Relaxed point defects in Ge2Si13 (P21/m)

Each is one defect in a periodic cell, named by the atoms that it adds and removes. Nearby atoms may have rearranged, and its site needn't be the most stable one. Unless it was free, the lattice is the bulk crystal's, which may come from another functional.

One interstitial Si atom (Ge16Si105, charge +2), loosely relaxed in r2SCAN:
121
Lattice="6.6674 -7.734 0.011 6.6674 7.734 0.011 -2.1834 0 24.1957" pbc="T T T"
Ge 5.899 6.819 0.048
Ge 5.825 -4.769 0.054
Ge 2.184 -1.016 0.055
Ge 5.909 -0.972 0.05
Ge 5.754 2.766 0.055
Ge 8.322 -2.874 2.237
Ge 1.637 1.04 2.222
Ge 8.317 0.984 2.238
Si 5.079 -4.807 2.342
Si 5.076 -0.949 2.325
Si 11.755 -0.94 2.347
Ge 8.321 4.814 2.278
Si 5.062 2.907 2.358
Si 2.827 -0.926 2.987
Si 9.498 -0.944 2.988
Si 2.827 2.946 3.013
Si 9.513 2.889 3.018
Si 6.106 -6.743 3.202
Si 6.121 -2.875 3.203
Si 6.118 0.98 3.207
Si 6.1 4.854 3.193
Si 2.796 -0.944 5.398
Si 9.484 -0.944 5.382
Si 2.803 2.923 5.393
Si 9.474 2.92 5.402
Si 6.141 -6.742 5.528
Si 6.136 -2.875 5.524
Si 6.134 0.982 5.526
Si 6.137 4.848 5.522
Si 3.894 -2.879 6.215
Si 0.593 -0.948 6.239
Si 7.278 -0.947 6.242
Si 3.892 0.99 6.219
Si 10.563 0.986 6.228
Si 7.269 2.915 6.246
Si 3.893 4.857 6.215
Si 7.269 -4.807 6.25
Si 7.255 -4.811 8.599
Si 3.889 -2.875 8.579
Si 0.587 -0.948 8.591
Si 7.26 -0.948 8.595
Si 3.888 0.981 8.582
Si 10.563 0.988 8.591
Si 7.255 2.92 8.596
Si 3.896 4.853 8.578
Si 5.02 -4.81 9.343
Si 5.023 -0.948 9.344
Si 5.019 2.917 9.342
Si 5.019 6.787 9.346
Si 1.68 -2.881 9.378
Si 8.351 -2.88 9.388
Si 1.678 0.987 9.379
Si 8.35 0.987 9.386
Si 5.014 -4.813 11.707
Si 1.674 -2.882 11.727
Si 8.343 -2.881 11.738
Si 5.018 -0.95 11.707
Si 1.673 0.985 11.729
Si 8.342 0.985 11.736
Si 5.015 2.916 11.706
Si 5.017 6.786 11.708
Si 6.116 -6.747 12.507
Si 6.118 -2.882 12.507
Si 2.795 -0.949 12.481
Si 9.462 -0.947 12.493
Si 6.117 0.984 12.506
Si 2.794 2.919 12.483
Si 9.461 2.918 12.494
Si 6.116 4.85 12.505
Si 2.788 -0.95 14.831
Si 9.454 -0.948 14.842
Si 2.787 2.921 14.833
Si 9.454 2.916 14.844
Si 6.115 -6.748 14.87
Si 6.114 -2.882 14.87
Si 6.113 0.984 14.87
Si 6.115 4.849 14.868
Si 7.242 -4.814 15.636
Si 3.879 -2.885 15.622
Si 0.575 -0.95 15.617
Si 7.24 -0.948 15.634
Si 3.877 0.986 15.622
Si 10.549 0.983 15.634
Si 7.241 2.916 15.635
Si 3.881 4.855 15.623
Si 7.245 -4.812 17.997
Si 3.865 -2.882 17.975
Si 0.577 -0.952 17.975
Si 7.241 -0.95 17.994
Si 3.86 0.982 17.976
Si 10.533 0.983 17.987
Si 7.243 2.912 17.996
Si 3.868 4.855 17.978
Si 5.004 -4.818 18.689
Si 5.001 -0.949 18.692
Si 5.001 2.917 18.69
Si 5.011 6.788 18.692
Si 1.654 -2.885 18.813
Si 8.33 -2.877 18.835
Si 1.649 0.981 18.814
Si 8.327 0.979 18.832
Si 5.01 -4.79 21.011
Si 5.021 -0.949 21.012
Si 5.011 2.895 21.014
Si 5.031 6.798 21.021
Si 1.644 -2.883 21.202
Si 8.303 -2.884 21.227
Si 1.625 0.97 21.202
Si 8.305 0.987 21.221
Si 6.064 -2.876 21.887
Ge 9.494 -0.948 21.948
Si -0.619 1.013 21.899
Si 6.065 0.979 21.885
Ge 2.793 2.904 21.932
Si 6.06 4.843 21.867
Ge 2.804 -4.816 21.951
Ge 2.816 -0.952 21.965
Ge 5.115 4.673 24.148
Si 5.167 -6.636 24.151
Ge 5.257 -2.899 24.155
Ge 5.256 0.96 24.153

One interstitial Si atom (Ge16Si105, charge -2), relaxed in r2SCAN:
121
Lattice="6.6674 -7.734 0.011 6.6674 7.734 0.011 -2.1834 0 24.1957" pbc="T T T"
Ge 5.926 -4.82 0.085
Ge 5.818 -0.882 0.058
Ge 5.873 2.89 0.107
Ge 5.944 6.831 0.101
Ge 9.713 -2.408 0.366
Ge 8.341 0.921 2.299
Ge 1.694 0.963 2.291
Ge 8.339 4.811 2.281
Si 5.099 -4.851 2.356
Si 8.473 -2.971 2.381
Si 5.095 -0.973 2.369
Si 11.73 -0.981 2.371
Si 5.064 2.895 2.385
Si 2.85 -0.988 3.041
Si 9.519 2.868 3.045
Si 6.213 -2.92 3.147
Si 9.503 -1.015 3.097
Si 6.13 -6.795 3.223
Si 6.12 0.966 3.239
Si 2.857 2.868 3.151
Si 6.122 4.827 3.222
Si 2.822 -0.992 5.423
Si 9.493 2.885 5.428
Si 6.147 -6.78 5.548
Si 6.171 -2.915 5.49
Si 9.492 -0.942 5.482
Si 2.834 2.845 5.499
Si 6.137 4.818 5.546
Si 6.144 0.945 5.556
Si 3.931 -2.921 6.235
Si 7.274 -4.849 6.282
Si 0.611 -0.986 6.265
Si 7.275 -0.985 6.283
Si 3.918 0.921 6.3
Si 10.587 0.974 6.303
Si 7.281 2.883 6.272
Si 3.898 4.824 6.263
Si 7.252 -4.837 8.63
Si 3.917 -2.909 8.602
Si 0.594 -0.972 8.617
Si 7.251 -0.984 8.627
Si 3.912 0.943 8.646
Si 10.582 0.974 8.646
Si 7.264 2.892 8.623
Si 3.902 4.83 8.613
Si 5.03 -4.834 9.411
Si 1.697 -2.907 9.401
Si 8.356 -2.909 9.419
Si 5.031 -0.986 9.414
Si 1.687 0.963 9.411
Si 8.356 0.953 9.413
Si 5.029 2.895 9.387
Si 5.028 6.76 9.39
Si 1.678 -2.903 11.749
Si 5.02 2.897 11.743
Si 5.017 6.762 11.743
Si 5.019 -4.827 11.763
Si 8.339 -2.905 11.762
Si 5.017 -0.974 11.763
Si 1.673 0.962 11.755
Si 8.341 0.964 11.761
Si 6.118 -6.773 12.547
Si 2.791 -0.971 12.523
Si 9.456 -0.974 12.523
Si 6.121 0.965 12.547
Si 2.793 2.899 12.511
Si 9.458 2.898 12.532
Si 6.124 4.829 12.542
Si 6.121 -2.9 12.563
Si 6.109 -6.767 14.903
Si 6.109 -2.897 14.91
Si 2.775 -0.966 14.863
Si 9.444 -0.973 14.868
Si 6.116 0.963 14.902
Si 2.78 2.907 14.857
Si 9.445 2.897 14.874
Si 6.112 4.831 14.901
Si 3.873 0.973 15.64
Si 7.234 -4.829 15.67
Si 3.87 -2.901 15.655
Si 0.563 -0.968 15.666
Si 7.238 -0.972 15.685
Si 10.537 0.955 15.655
Si 7.235 2.896 15.679
Si 3.876 4.835 15.665
Si 7.225 -4.819 18.019
Si 3.851 -2.894 18.006
Si 0.559 -0.964 18.025
Si 7.231 -0.968 18.038
Si 10.509 0.948 17.996
Si 3.848 0.991 17.982
Si 7.228 2.905 18.042
Si 3.846 4.837 18.016
Si 4.975 -4.854 18.693
Si 4.98 -0.941 18.708
Si 4.989 2.908 18.746
Si 4.989 6.766 18.746
Si 1.641 0.984 18.827
Si 1.646 -2.895 18.869
Si 8.309 -2.901 18.9
Si 8.309 0.966 18.871
Si 4.952 -4.875 20.999
Si 4.959 -0.948 21.017
Si 4.997 2.886 21.066
Si 4.995 6.758 21.071
Si 1.613 -2.907 21.249
Si 1.604 0.992 21.193
Si 8.25 -2.899 21.311
Si 8.277 0.961 21.252
Si 5.949 -2.924 21.79
Si 6.037 0.946 21.916
Si -0.623 0.971 21.882
Si 6.041 4.816 21.921
Ge 2.771 -4.848 22.019
Ge 2.747 -0.937 21.971
Ge 2.776 2.897 22.024
Ge 9.449 -0.961 22.051
Ge 5.116 -2.796 24.043
Ge 5.308 -6.724 24.194
Ge 5.256 0.972 24.201
Ge 5.214 4.838 24.199

One interstitial Si atom (Ge16Si105, charge +1, atomic moments summing to 0.4 μB), loosely relaxed in r2SCAN:
121
Lattice="6.6674 -7.734 0.011 6.6674 7.734 0.011 -2.1834 0 24.1957" pbc="T T T"
Ge 5.858 -4.803 0.057
Ge 5.911 -0.96 0.061
Ge 5.83 2.854 0.06
Ge 5.903 6.806 0.065
Ge 8.315 -2.879 2.244
Ge 1.63 1.013 2.226
Ge 8.315 0.979 2.246
Si 5.062 -4.819 2.342
Si 5.06 -0.949 2.333
Si 5.057 2.916 2.348
Ge 8.309 4.828 2.282
Si 11.742 -0.947 2.36
Si 9.489 -0.95 2.995
Si 2.807 -0.938 2.964
Si 2.813 2.929 3.003
Si 9.488 2.9 3.018
Si 6.098 -6.745 3.213
Si 6.108 -2.883 3.195
Si 6.109 0.983 3.198
Si 6.098 4.848 3.211
Si 2.797 -0.945 5.374
Si 9.474 -0.948 5.386
Si 2.802 2.918 5.388
Si 9.473 2.915 5.402
Si 6.132 -6.749 5.534
Si 6.127 -2.882 5.519
Si 6.127 0.983 5.521
Si 6.127 4.849 5.532
Si 7.265 -4.812 6.248
Si 3.885 -2.878 6.215
Si 0.599 -0.95 6.237
Si 7.267 -0.95 6.239
Si 3.886 0.983 6.219
Si 10.556 0.982 6.235
Si 7.266 2.915 6.246
Si 3.885 4.852 6.222
Si 7.253 -4.813 8.598
Si 3.889 -2.881 8.575
Si 0.585 -0.948 8.587
Si 7.253 -0.948 8.593
Si 3.889 0.986 8.578
Si 10.558 0.983 8.593
Si 7.253 2.918 8.596
Si 3.889 4.855 8.581
Si 5.016 -4.815 9.345
Si 5.016 -0.948 9.342
Si 5.016 2.92 9.345
Si 1.678 -2.882 9.378
Si 8.346 -2.879 9.39
Si 1.678 0.986 9.379
Si 8.346 0.984 9.389
Si 5.018 6.786 9.351
Si 5.014 -4.814 11.706
Si 1.671 -2.883 11.726
Si 8.338 -2.881 11.737
Si 5.013 -0.949 11.703
Si 1.671 0.986 11.728
Si 8.337 0.984 11.738
Si 5.014 2.918 11.707
Si 5.013 6.785 11.711
Si 6.113 -6.748 12.51
Si 6.114 -2.881 12.507
Si 2.792 -0.949 12.483
Si 9.458 -0.948 12.497
Si 6.113 0.983 12.508
Si 2.792 2.92 12.483
Si 9.459 2.918 12.494
Si 6.114 4.851 12.51
Si 2.782 -0.95 14.832
Si 9.447 -0.949 14.845
Si 2.782 2.918 14.832
Si 9.449 2.917 14.842
Si 6.112 -6.748 14.872
Si 6.109 -2.883 14.868
Si 6.109 0.983 14.87
Si 6.109 4.85 14.872
Si 7.237 -4.813 15.639
Si 3.877 -2.885 15.624
Si 0.569 -0.95 15.625
Si 7.233 -0.95 15.641
Si 3.875 0.984 15.624
Si 10.544 0.984 15.635
Si 7.236 2.915 15.637
Si 3.874 4.852 15.626
Si 7.238 -4.812 17.998
Si 3.865 -2.888 17.977
Si 0.572 -0.951 17.982
Si 7.235 -0.95 18.002
Si 3.862 0.983 17.976
Si 10.529 0.984 17.987
Si 7.236 2.911 17.994
Si 3.86 4.852 17.979
Si 5.001 -4.823 18.706
Si 4.994 -0.952 18.702
Si 4.998 2.918 18.7
Si 4.999 6.786 18.695
Si 1.656 -2.89 18.809
Si 8.322 -2.879 18.842
Si 1.653 0.987 18.811
Si 8.322 0.981 18.837
Si 5.016 -4.812 21.032
Si 5.023 -0.949 21.024
Si 5.016 2.907 21.023
Si 5.016 6.786 21.019
Si 1.64 -2.894 21.191
Si 8.302 -2.883 21.232
Si 1.631 0.987 21.196
Si 8.303 0.98 21.224
Si 6.061 -2.883 21.891
Si -0.611 0.974 21.915
Si 6.063 0.982 21.889
Si 6.064 4.854 21.88
Ge 2.805 -4.824 21.962
Ge 2.796 -0.953 21.961
Ge 9.484 -0.95 21.976
Ge 2.803 2.917 21.956
Ge 0.352 -0.919 23.9
Si 5.174 -6.705 24.184
Ge 5.243 -2.902 24.159
Ge 5.246 0.984 24.158
Ge 5.192 4.782 24.179

One interstitial Si atom (Ge16Si105, charge -1, atomic moments summing to 0.4 μB), loosely relaxed in r2SCAN:
121
Lattice="6.6674 -7.734 0.011 6.6674 7.734 0.011 -2.1834 0 24.1957" pbc="T T T"
Ge 7.383 4.834 0.01
Ge 5.905 -4.857 0.061
Ge 5.883 -0.936 0.055
Ge 5.897 2.859 0.108
Ge 5.909 6.816 0.108
Ge 9.689 -2.799 0.423
Si 5.116 -4.836 2.348
Si 5.114 -0.97 2.35
Ge 8.366 0.932 2.301
Ge 1.704 0.991 2.29
Ge 8.344 4.829 2.28
Si 11.743 -0.965 2.395
Si 5.075 2.899 2.385
Si 8.488 -2.91 2.513
Si 2.865 -0.967 3.029
Si 9.533 2.891 3.039
Si 6.145 -6.776 3.225
Si 6.216 -2.903 3.16
Si 9.534 -0.969 3.183
Si 6.141 0.973 3.225
Si 2.869 2.889 3.174
Si 6.131 4.834 3.225
Si 2.835 -0.972 5.421
Si 9.502 2.902 5.432
Si 6.173 -2.899 5.5
Si 9.515 -0.92 5.533
Si 2.846 2.854 5.521
Si 6.157 -6.76 5.552
Si 6.156 0.959 5.551
Si 6.147 4.834 5.551
Si 3.935 -2.902 6.243
Si 7.28 -4.831 6.287
Si 0.621 -0.967 6.26
Si 7.282 -0.968 6.287
Si 3.935 0.931 6.31
Si 10.603 1.003 6.324
Si 7.288 2.899 6.271
Si 3.914 4.833 6.282
Si 7.256 -4.828 8.633
Si 3.916 -2.899 8.609
Si 0.6 -0.965 8.611
Si 7.254 -0.97 8.632
Si 7.267 2.9 8.622
Si 3.912 4.835 8.63
Si 3.917 0.95 8.653
Si 10.586 0.987 8.665
Si 5.035 -4.82 9.418
Si 1.696 -2.9 9.401
Si 8.358 -2.898 9.415
Si 5.033 -0.977 9.418
Si 1.689 0.97 9.409
Si 8.357 0.966 9.42
Si 5.036 2.899 9.394
Si 5.037 6.77 9.393
Si 1.676 -2.9 11.75
Si 5.02 2.9 11.749
Si 5.018 6.768 11.748
Si 5.018 -4.824 11.768
Si 8.334 -2.9 11.754
Si 5.017 -0.975 11.768
Si 1.671 0.969 11.753
Si 8.34 0.965 11.763
Si 2.786 -0.966 12.521
Si 9.455 -0.975 12.516
Si 2.789 2.907 12.505
Si 9.454 2.899 12.531
Si 6.121 4.834 12.547
Si 6.119 -6.767 12.551
Si 6.122 -2.899 12.567
Si 6.12 0.966 12.55
Si 2.772 2.909 14.846
Si 6.108 -6.769 14.905
Si 6.102 -2.901 14.914
Si 2.769 -0.965 14.863
Si 9.438 -0.978 14.857
Si 6.109 0.967 14.905
Si 9.437 2.895 14.874
Si 6.109 4.832 14.906
Si 10.53 0.948 15.639
Si 3.863 0.981 15.629
Si 7.232 -4.831 15.672
Si 3.86 -2.902 15.653
Si 0.561 -0.968 15.672
Si 7.232 -0.971 15.675
Si 7.229 2.899 15.684
Si 3.87 4.832 15.657
Si 7.219 -4.828 18.023
Si 3.84 -2.902 17.999
Si 0.554 -0.971 18.031
Si 7.221 -0.974 18.027
Si 10.5 0.933 17.976
Si 3.833 0.994 17.966
Si 7.22 2.9 18.043
Si 3.839 4.831 18.01
Si 4.961 -4.871 18.663
Si 4.963 -0.936 18.667
Si 4.978 2.902 18.743
Si 4.979 6.759 18.742
Si 1.636 0.977 18.836
Si 1.64 -2.902 18.872
Si 8.301 -2.903 18.893
Si 8.304 0.955 18.853
Si 4.934 -4.892 20.963
Si 4.937 -0.923 20.968
Si 4.977 2.895 21.07
Si 4.979 6.758 21.069
Si 8.267 0.947 21.233
Si 1.598 0.983 21.213
Si 1.608 -2.904 21.259
Si 8.23 -2.903 21.29
Si 5.908 -2.911 21.683
Si 6.029 0.949 21.897
Si -0.637 0.972 21.881
Si 6.031 4.826 21.928
Ge 2.761 -4.863 21.993
Ge 9.43 -0.971 22.048
Ge 2.756 -0.94 21.985
Ge 2.759 2.898 22.035
Ge 5.137 -2.888 23.94
Ge 5.292 -6.746 24.193
Ge 5.278 0.95 24.194

Ge in place of one Si atom (Ge17Si103, charge -2), relaxed in r2SCAN:
120
Lattice="6.6674 -7.734 0.011 6.6674 7.734 0.011 -2.1834 0 24.1957" pbc="T T T"
Ge 5.957 -1.059 0.04
Ge 5.956 2.991 0.041
Ge 5.853 -4.796 0.06
Ge 5.852 6.728 0.06
Ge 8.361 -2.93 2.25
Ge 1.648 0.966 2.159
Ge 8.349 0.966 2.212
Si 5.07 -4.819 2.337
Si 5.111 -0.973 2.301
Si 11.738 -0.982 2.348
Si 5.11 2.907 2.302
Ge 8.36 4.862 2.25
Si 9.499 -0.974 3.001
Si 2.861 -0.938 2.968
Si 2.86 2.87 2.969
Si 9.499 2.906 3
Si 6.125 -6.768 3.17
Si 6.141 -2.899 3.189
Si 6.144 0.967 3.164
Si 6.14 4.832 3.189
Si 2.827 -0.954 5.356
Si 9.486 -0.969 5.384
Si 2.827 2.887 5.357
Si 9.486 2.902 5.384
Si 6.142 -6.767 5.495
Si 6.152 -2.905 5.508
Si 6.153 0.967 5.493
Si 6.153 4.839 5.509
Si 7.287 -4.84 6.231
Si 3.906 -2.894 6.204
Si 0.62 -0.96 6.22
Si 7.281 -0.967 6.236
Si 3.915 0.967 6.212
Si 10.573 0.967 6.222
Si 7.281 2.9 6.237
Si 3.906 4.828 6.203
Si 7.269 -4.837 8.583
Si 3.904 -2.898 8.565
Si 0.602 -0.963 8.572
Si 7.266 -0.966 8.585
Si 3.904 0.967 8.568
Si 10.572 0.967 8.58
Si 7.266 2.9 8.586
Si 3.904 4.832 8.564
Si 5.032 -4.832 9.342
Si 5.029 -0.965 9.341
Si 5.029 2.899 9.341
Si 5.032 6.766 9.342
Si 1.692 -2.899 9.373
Si 8.359 -2.901 9.384
Si 1.694 0.967 9.38
Si 8.361 0.967 9.385
Si 5.027 -4.832 11.706
Si 1.685 -2.901 11.723
Si 8.352 -2.901 11.733
Si 5.021 -0.963 11.7
Si 1.683 0.966 11.728
Si 8.355 0.966 11.732
Si 5.021 2.897 11.7
Si 5.027 6.765 11.706
Si 6.124 -6.768 12.52
Si 6.124 -2.892 12.509
Si 2.802 -0.968 12.497
Si 9.471 -0.967 12.506
Si 6.131 0.967 12.506
Si 2.802 2.901 12.497
Si 9.472 2.9 12.506
Si 6.124 4.825 12.509
Si 2.788 -0.96 14.846
Si 2.788 2.893 14.846
Si 6.126 -6.768 14.882
Si 6.116 -2.897 14.868
Si 9.462 -0.97 14.857
Si 6.122 0.966 14.864
Si 9.462 2.902 14.857
Si 6.116 4.829 14.867
Si 3.885 -2.893 15.644
Si 0.571 -0.979 15.643
Si 7.244 -0.965 15.649
Si 3.899 0.966 15.646
Si 7.244 2.897 15.649
Si 3.885 4.826 15.644
Si 7.238 -4.824 15.654
Si 10.556 0.966 15.655
Si 7.287 -4.913 18.005
Si 3.873 -2.899 17.999
Si 7.241 -0.977 18.012
Si 0.62 -0.889 17.994
Si 3.785 0.967 17.991
Si 10.55 0.966 18.011
Si 7.24 2.909 18.012
Si 3.873 4.832 17.999
Si 5.037 -4.83 18.702
Si 4.992 -0.94 18.7
Si 4.992 2.873 18.701
Si 5.037 6.763 18.702
Si 1.647 -2.872 18.811
Si 8.314 -2.93 18.822
Si 8.331 0.966 18.839
Si 1.662 0.966 19.046
Si 5.038 -4.847 21.033
Si 5.002 -0.952 21.03
Si 5.001 2.886 21.03
Si 5.039 6.782 21.033
Si 1.648 -2.872 21.196
Si 8.316 -2.929 21.207
Si 8.32 0.966 21.236
Si 6.067 -2.898 21.875
Si -0.587 0.967 21.909
Si 6.072 0.967 21.886
Si 6.066 4.832 21.875
Ge 2.81 -4.809 21.953
Ge 9.477 -0.992 21.963
Ge 2.787 -0.914 21.957
Ge 2.786 2.847 21.957
Ge 1.575 0.966 22.955
Ge 5.081 -6.768 24.127
Ge 5.207 0.967 24.148
Ge 5.307 -2.944 24.169
Ge 5.306 4.876 24.169

One interstitial Ge atom (Ge33Si208, charge +2), loosely relaxed in r2SCAN:
241
Lattice="13.3348 -7.734 0.0221 13.3348 7.734 0.0221 -2.1834 0 24.1957" pbc="T T T"
Ge 12.555 -4.813 0.076
Ge 5.905 -0.971 0.066
Ge 12.554 -0.985 0.079
Ge 19.235 -0.935 0.084
Ge 5.902 2.871 0.063
Ge 12.614 2.874 0.1
Ge 19.241 2.905 0.087
Ge 12.612 6.795 0.1
Ge 8.329 -2.899 2.243
Ge 1.665 0.965 2.242
Ge 8.335 0.955 2.247
Ge 15.004 -2.899 2.251
Si 5.081 -0.967 2.334
Ge 15 0.971 2.264
Ge 21.67 0.979 2.27
Si 5.079 2.894 2.335
Ge 8.332 4.835 2.265
Ge 15.005 4.835 2.278
Si 11.743 -4.825 2.351
Si 11.743 -0.973 2.353
Si 18.413 -0.959 2.356
Si 11.744 2.893 2.379
Si 18.417 2.902 2.356
Si 11.745 6.777 2.379
Si 9.499 -4.825 3.009
Si 16.167 -4.829 3.011
Si 2.838 -0.963 2.994
Si 9.499 -0.974 3.01
Si 16.167 -0.968 3.012
Si 22.826 -0.955 3.032
Si 9.49 2.89 3.009
Si 16.174 2.899 3.015
Si 12.794 -6.75 3.212
Si 6.122 -2.899 3.195
Si 12.798 -2.899 3.207
Si 19.442 -2.899 3.214
Si 6.125 0.964 3.194
Si 12.794 0.953 3.212
Si 19.46 0.971 3.216
Si 12.792 4.834 3.211
Si 9.486 -4.831 5.397
Si 16.155 -4.834 5.403
Si 2.82 -0.967 5.384
Si 9.486 -0.97 5.398
Si 16.154 -0.967 5.404
Si 22.821 -0.965 5.422
Si 9.486 2.898 5.4
Si 16.155 2.9 5.405
Si 12.813 -6.766 5.537
Si 6.146 -2.901 5.518
Si 12.815 -2.9 5.53
Si 19.481 -2.9 5.538
Si 6.146 0.963 5.517
Si 12.813 0.965 5.536
Si 19.481 0.97 5.539
Si 12.812 4.833 5.536
Si 10.574 -2.901 6.229
Si 17.239 -2.901 6.238
Si 7.276 -0.968 6.244
Si 3.905 0.968 6.214
Si 10.571 0.964 6.229
Si 17.24 0.965 6.236
Si 7.274 2.898 6.239
Si 10.569 4.833 6.228
Si 17.24 4.833 6.238
Si 13.946 -4.832 6.254
Si 13.946 -0.969 6.254
Si 20.609 -0.965 6.261
Si 23.906 0.97 6.251
Si 13.946 2.9 6.252
Si 20.611 2.902 6.266
Si 13.946 6.768 6.253
Si 13.933 -4.833 8.605
Si 10.572 -2.9 8.59
Si 17.239 -2.9 8.6
Si 7.264 -0.966 8.595
Si 13.932 -0.966 8.606
Si 20.6 -0.966 8.613
Si 3.904 0.967 8.575
Si 10.571 0.968 8.59
Si 17.239 0.967 8.597
Si 23.906 0.968 8.612
Si 7.264 2.901 8.591
Si 13.932 2.902 8.604
Si 20.598 2.901 8.618
Si 10.571 4.834 8.589
Si 17.24 4.835 8.6
Si 13.931 6.768 8.605
Si 5.027 -0.965 9.346
Si 5.027 2.9 9.343
Si 11.696 -4.833 9.356
Si 8.357 -2.9 9.382
Si 15.024 -2.899 9.393
Si 11.695 -0.966 9.356
Si 18.363 -0.965 9.365
Si 1.689 0.967 9.37
Si 8.356 0.968 9.381
Si 15.024 0.968 9.392
Si 21.691 0.968 9.403
Si 11.695 2.902 9.356
Si 18.361 2.9 9.368
Si 8.356 4.835 9.381
Si 15.024 4.835 9.392
Si 11.694 6.768 9.356
Si 11.693 -4.834 11.719
Si 8.353 -2.9 11.731
Si 15.02 -2.9 11.742
Si 5.024 -0.967 11.71
Si 11.692 -0.966 11.719
Si 18.359 -0.967 11.729
Si 1.685 0.967 11.719
Si 8.352 0.966 11.731
Si 15.019 0.966 11.741
Si 5.023 2.901 11.707
Si 11.693 2.899 11.72
Si 18.358 2.901 11.731
Si 8.353 4.834 11.731
Si 15.021 4.834 11.742
Si 11.692 6.768 11.719
Si 21.687 0.967 11.753
Si 12.794 -6.767 12.516
Si 9.467 -4.834 12.492
Si 16.133 -4.834 12.503
Si 6.127 -2.9 12.504
Si 12.794 -2.9 12.514
Si 19.461 -2.9 12.525
Si 2.798 -0.966 12.482
Si 9.466 -0.966 12.492
Si 16.134 -0.966 12.503
Si 22.801 -0.966 12.513
Si 6.126 0.968 12.502
Si 12.794 0.966 12.516
Si 19.461 0.966 12.524
Si 9.466 2.9 12.491
Si 16.132 2.899 12.504
Si 12.795 4.834 12.511
Si 9.462 -4.834 14.842
Si 2.795 -0.968 14.832
Si 9.462 -0.968 14.842
Si 9.464 2.896 14.841
Si 12.791 -6.765 14.88
Si 16.129 -4.833 14.853
Si 6.122 -2.901 14.867
Si 12.792 -2.901 14.877
Si 19.455 -2.901 14.889
Si 16.129 -0.969 14.853
Si 22.799 -0.964 14.863
Si 6.12 0.961 14.866
Si 12.792 0.964 14.88
Si 19.455 0.971 14.887
Si 16.13 2.9 14.854
Si 12.798 4.833 14.874
Si 10.555 -6.766 15.633
Si 7.246 -4.833 15.635
Si 13.915 -4.832 15.65
Si 3.885 -2.901 15.621
Si 10.555 -2.901 15.628
Si 17.221 -2.901 15.646
Si 0.579 -0.965 15.625
Si 7.247 -0.968 15.636
Si 20.581 -0.965 15.647
Si 3.885 0.967 15.621
Si 10.555 0.964 15.633
Si 17.219 0.965 15.642
Si 7.246 2.898 15.625
Si 13.914 2.898 15.647
Si 10.559 4.833 15.616
Si 13.915 -0.969 15.65
Si 10.541 -6.761 17.985
Si 7.238 -4.826 17.996
Si 13.916 -4.832 18.011
Si 3.873 -2.9 17.972
Si 10.538 -2.899 17.979
Si 17.209 -2.9 17.999
Si 0.585 -0.967 17.988
Si 7.238 -0.973 17.996
Si 13.917 -0.967 18.011
Si 20.571 -0.947 18.01
Si 3.873 0.963 17.973
Si 10.541 0.961 17.986
Si 17.208 0.971 17.994
Si 7.237 2.881 17.989
Si 13.92 2.901 18.01
Si 10.566 4.834 17.968
Si 11.674 -4.828 18.705
Si 5 -0.967 18.704
Si 11.674 -0.97 18.705
Si 18.336 -0.965 18.722
Si 5.001 2.9 18.7
Si 11.674 2.895 18.705
Si 18.335 2.902 18.725
Si 8.337 4.834 18.739
Si 11.674 6.774 18.704
Si 8.331 -2.899 18.831
Si 15 -2.9 18.847
Si 1.664 0.969 18.823
Si 8.33 0.957 18.826
Si 15 0.967 18.844
Si 21.665 0.977 18.846
Si 15 4.834 18.848
Si 11.69 -4.827 21.027
Si 5.017 -0.974 21.026
Si 11.692 -0.973 21.028
Si 18.351 -0.942 21.047
Si 5.018 2.874 21.024
Si 11.73 2.91 21.03
Si 18.355 2.907 21.047
Si 11.731 6.758 21.03
Si 8.313 4.833 21.145
Si 8.304 -2.9 21.218
Si 14.985 -2.902 21.235
Si 8.287 0.925 21.214
Si 1.657 0.962 21.211
Si 14.992 0.971 21.233
Si 21.622 1.006 21.235
Si 15.001 4.833 21.237
Si 12.739 -6.754 21.888
Si 6.064 -2.9 21.89
Si 12.74 -2.901 21.895
Si 19.378 -2.9 21.888
Si 6.057 0.953 21.895
Si 12.74 0.954 21.889
Si 19.392 0.979 21.917
Ge 9.498 2.845 21.945
Si 12.759 4.834 21.903
Ge 9.488 -4.819 21.987
Ge 16.146 -4.831 22.005
Ge 2.814 -0.966 21.987
Ge 9.491 -0.981 21.989
Ge 16.143 -0.972 22.005
Ge 22.833 -0.914 21.965
Ge 16.152 2.898 22.007
Ge 8.426 4.831 23.765
Ge 11.94 -6.701 24.166
Ge 5.244 -2.9 24.161
Ge 11.921 -2.898 24.168
Ge 18.544 -2.898 24.195
Ge 11.941 0.902 24.166
Ge 5.25 0.955 24.167
Ge 18.586 0.979 24.188
Ge 11.948 4.835 24.178
